Relaxed surfaces of VTa2O6 (P42/mnm)

Miller indices refer to the conventional cell with roughly a = 4.8 Å, c = 9.2 Å. A slab's termination, or an adsorbate's site, needn't be the most stable one. Unless it was free, the lattice is the bulk crystal's, which may come from another functional.

A (110) slab (96 O, 32 Ta and 16 V atoms), relaxed in r2SCAN:
144
Lattice="9.0989 0 0 0 13.4992 0 0 0 27.7799" pbc="T T F"
O 4.549 3.375 7.447
O 4.549 10.124 7.447
O 1.52 3.376 7.509
O 7.579 3.376 7.509
O 1.52 10.126 7.509
O 7.579 10.126 7.509
Ta 2.994 3.374 8.589
Ta 6.105 3.374 8.589
Ta 2.994 10.124 8.589
Ta 6.105 10.124 8.589
O 0 1.234 8.694
O 2.925 1.31 8.661
O 6.174 1.31 8.661
V 0 3.374 8.723
O 2.926 5.44 8.664
O 6.173 5.44 8.664
O 0 5.517 8.693
O 0 7.984 8.694
O 2.925 8.059 8.661
O 6.174 8.059 8.661
V 0 10.123 8.724
O 2.926 12.189 8.664
O 6.173 12.189 8.664
O 0 12.267 8.693
Ta 1.549 0 9.046
V 4.549 0.001 8.963
Ta 7.55 0 9.046
Ta 1.549 6.749 9.046
Ta 7.55 6.749 9.046
V 4.549 6.751 8.963
O 4.549 3.373 9.993
O 4.549 10.123 9.993
O 1.605 3.374 10.129
O 7.494 3.374 10.129
O 1.605 10.124 10.129
O 7.494 10.124 10.129
O 1.543 0.002 10.889
O 7.556 0.002 10.889
O 1.543 6.751 10.889
O 7.556 6.751 10.889
O 4.549 0.001 10.996
O 4.549 6.751 10.996
V 4.549 3.377 12.007
V 4.549 10.127 12.007
O 2.962 1.973 12.142
O 6.137 1.973 12.142
O 0 2.098 12.148
Ta 1.548 3.375 12.114
Ta 7.551 3.375 12.114
O 0 4.652 12.146
O 2.961 4.779 12.139
O 6.138 4.779 12.139
O 2.962 8.723 12.142
O 6.137 8.723 12.142
O 0 8.848 12.148
Ta 1.548 10.125 12.114
Ta 7.551 10.125 12.114
O 0 11.402 12.146
O 2.961 11.528 12.139
O 6.138 11.528 12.139
V 0 0 12.309
Ta 3.029 0.001 12.339
Ta 6.07 0.001 12.339
V 0 6.75 12.309
Ta 3.029 6.751 12.339
Ta 6.07 6.751 12.339
O 1.61 0 13.647
O 4.549 0.001 13.581
O 7.489 0 13.647
O 1.61 6.749 13.647
O 7.489 6.749 13.647
O 4.549 6.75 13.581
O 1.611 3.377 14.11
O 4.549 3.38 14.077
O 7.488 3.377 14.11
O 1.611 10.126 14.11
O 4.549 10.13 14.077
O 7.488 10.126 14.11
V 0 3.375 15.437
V 0 10.125 15.437
Ta 3.121 3.375 15.454
Ta 5.978 3.375 15.454
Ta 3.121 10.125 15.454
Ta 5.978 10.125 15.454
O 0 1.27 15.613
O 2.958 1.393 15.614
O 6.141 1.393 15.614
O 2.958 5.358 15.618
O 6.141 5.358 15.618
O 0 5.482 15.615
O 0 8.02 15.612
O 2.958 8.143 15.614
O 6.141 8.143 15.614
O 2.958 12.107 15.618
O 6.141 12.107 15.618
O 0 12.231 15.615
Ta 1.55 0.001 15.723
Ta 7.549 0.001 15.723
Ta 1.55 6.751 15.723
Ta 7.549 6.751 15.723
V 4.549 -0.001 15.752
V 4.549 6.749 15.751
O 1.534 3.376 16.88
O 4.549 3.376 16.89
O 7.565 3.376 16.88
O 1.534 10.126 16.88
O 4.549 10.125 16.89
O 7.565 10.126 16.88
O 1.587 0.003 17.659
O 7.512 0.003 17.659
O 1.587 6.753 17.659
O 7.512 6.753 17.659
O 4.549 0.003 17.788
O 4.549 6.752 17.788
Ta 1.549 3.38 18.71
Ta 7.55 3.38 18.71
Ta 1.549 10.129 18.71
Ta 7.55 10.129 18.71
V 4.549 3.375 18.868
V 4.549 10.125 18.868
V 0 0.005 19.082
O 0 2.148 19.074
O 2.92 2.06 19.12
O 6.179 2.06 19.12
O 0 4.614 19.069
O 2.923 4.696 19.119
O 6.176 4.696 19.119
V 0 6.754 19.082
O 2.92 8.81 19.12
O 6.179 8.81 19.12
O 0 8.897 19.074
O 0 11.363 19.069
O 2.923 11.446 19.119
O 6.176 11.446 19.119
Ta 3.004 0.004 19.209
Ta 6.095 0.004 19.209
Ta 3.004 6.753 19.209
Ta 6.095 6.753 19.209
O 1.526 0.002 20.282
O 7.573 0.002 20.282
O 1.526 6.751 20.282
O 7.573 6.751 20.282
O 4.549 0.006 20.353
O 4.549 6.756 20.353

A (100) slab (48 O, 16 Ta and 8 V atoms), relaxed in r2SCAN:
72
Lattice="4.7723 0 0 0 9.0989 0 0 0 33.5529" pbc="T T F"
O 4.275 1.644 7.323
O 4.275 7.455 7.323
O 3.965 4.549 7.48
V 0.031 0 8.442
Ta 4.624 3.015 8.453
Ta 4.624 6.084 8.453
O 1.091 4.549 9.106
O 1.054 1.641 9.354
O 1.054 7.458 9.354
O 3.352 2.966 9.847
O 3.352 6.133 9.847
O 3.298 0 9.923
Ta 2.324 1.526 10.813
V 2.338 4.549 10.778
Ta 2.324 7.573 10.813
O 1.42 0 11.694
O 1.365 2.967 11.77
O 1.365 6.132 11.77
O 3.752 1.6 12.226
O 3.752 7.499 12.226
O 3.823 4.549 12.297
V 4.716 0 13.204
Ta 4.73 3.009 13.195
Ta 4.73 6.09 13.195
O 0.864 4.549 14.097
O 0.936 1.588 14.162
O 0.936 7.511 14.162
O 3.323 2.96 14.613
O 3.323 6.139 14.613
O 3.244 0 14.684
Ta 2.341 1.546 15.583
V 2.345 4.549 15.584
Ta 2.341 7.552 15.583
O 1.438 0 16.479
O 1.364 2.962 16.554
O 1.364 6.137 16.554
O 3.75 1.588 16.999
O 3.75 7.511 16.999
O 3.825 4.549 17.074
V 4.732 0 17.969
Ta 4.727 3.003 17.97
Ta 4.727 6.096 17.97
O 0.937 1.589 18.94
O 0.857 4.549 18.869
O 0.937 7.51 18.94
O 3.322 2.962 19.391
O 3.322 6.137 19.391
O 3.25 0 19.456
V 2.329 4.549 20.349
Ta 2.343 1.541 20.358
Ta 2.343 7.558 20.358
O 1.437 0 21.256
O 1.366 2.949 21.326
O 1.366 6.15 21.326
O 3.751 1.583 21.783
O 3.751 7.516 21.783
O 3.806 4.549 21.858
Ta 4.71 3.023 22.74
Ta 4.71 6.076 22.74
V 4.724 0 22.775
O 0.911 4.549 23.63
O 0.966 1.583 23.706
O 0.966 7.516 23.706
O 3.44 2.908 24.199
O 3.44 6.191 24.199
O 3.477 0 24.447
Ta 2.238 1.534 25.1
V 2.417 4.549 25.111
Ta 2.238 7.565 25.1
O 1.579 0 26.073
O 1.889 2.906 26.23
O 1.889 6.193 26.23
